Relaxed structures from a DFT study of the gas-phase reaction Ru(C2H5)Cp(CO) + Si(OH)2(OSiH3)2 → RuH(OSi(OH)(OSiH3)2)(C2H5)Cp(CO); second reactant: a molecular model of a geminal silanol, surface modeled: silica

They can include metastable forms and fragments. Learned potentials proposed many of the starting structures.

A free molecule (8 C, 18 H, 5 O, 1 Ru and 3 Si atoms, singlet), relaxed in ωB97X-D3(BJ):
35
pbc="F F F"
Ru -1.035 -0.369 -0.234
C -0.092 0.166 -2.1
H 0.126 1.23 -1.945
H 0.877 -0.349 -2.098
C -0.862 -0.087 -3.387
H -1.802 0.486 -3.437
H -0.256 0.216 -4.259
H -1.116 -1.15 -3.525
C -2.455 0.336 1.327
H -2.282 0.176 2.389
C -3.091 -0.569 0.409
H -3.53 -1.533 0.66
C -3.072 0.038 -0.888
H -3.498 -0.38 -1.798
C -2.444 1.322 -0.757
H -2.261 2.031 -1.564
C -2.067 1.495 0.598
H -1.491 2.323 1.009
C -0.68 -2.029 -0.969
O -0.492 -3.061 -1.426
H -0.614 -1.332 0.94
O 0.818 0.347 0.287
Si 1.32 0.457 1.789
O 0.26 1.3 2.735
H 0.548 1.443 3.642
O 1.55 -0.993 2.531
Si 2.281 -2.353 1.988
H 1.317 -3.19 1.223
H 3.432 -2.028 1.106
H 2.759 -3.132 3.159
O 2.77 1.227 1.787
Si 3.57 1.84 0.491
H 2.766 2.883 -0.199
H 4.821 2.462 0.997
H 3.924 0.776 -0.482

The reactants' complex (8 C, 18 H, 5 O, 1 Ru and 3 Si atoms, singlet), relaxed in ωB97X-D3(BJ):
35
pbc="F F F"
Ru 1.171 -0.954 -0.85
C 0.156 0.327 -2.145
H -0.322 1.231 -1.756
H -0.494 -0.209 -2.848
C 1.569 0.466 -2.561
H 1.837 0.029 -3.532
H 2.004 1.467 -2.444
H 2.366 -0.126 -1.81
C -0.165 -2.712 -1.014
H -1.201 -2.635 -1.341
C 0.973 -2.929 -1.846
H 0.961 -3.08 -2.925
C 2.138 -2.965 -1
H 3.164 -3.127 -1.33
C 1.721 -2.761 0.338
H 2.363 -2.734 1.217
C 0.291 -2.574 0.331
H -0.341 -2.407 1.202
C 1.331 0.341 0.471
O 1.415 1.091 1.343
O -3.848 1.57 1.136
H -4.377 1.41 0.349
Si -2.247 1.28 1.004
O -2.042 -0.145 0.244
H -1.181 -0.285 -0.192
O -1.493 2.45 0.16
Si -0.47 3.713 0.363
H -0.026 3.829 1.773
H -1.161 4.963 -0.046
H 0.709 3.513 -0.52
O -1.66 1.296 2.513
Si -0.948 0.378 3.661
H -0.344 -0.841 3.061
H -1.96 -0.04 4.665
H 0.11 1.172 4.329
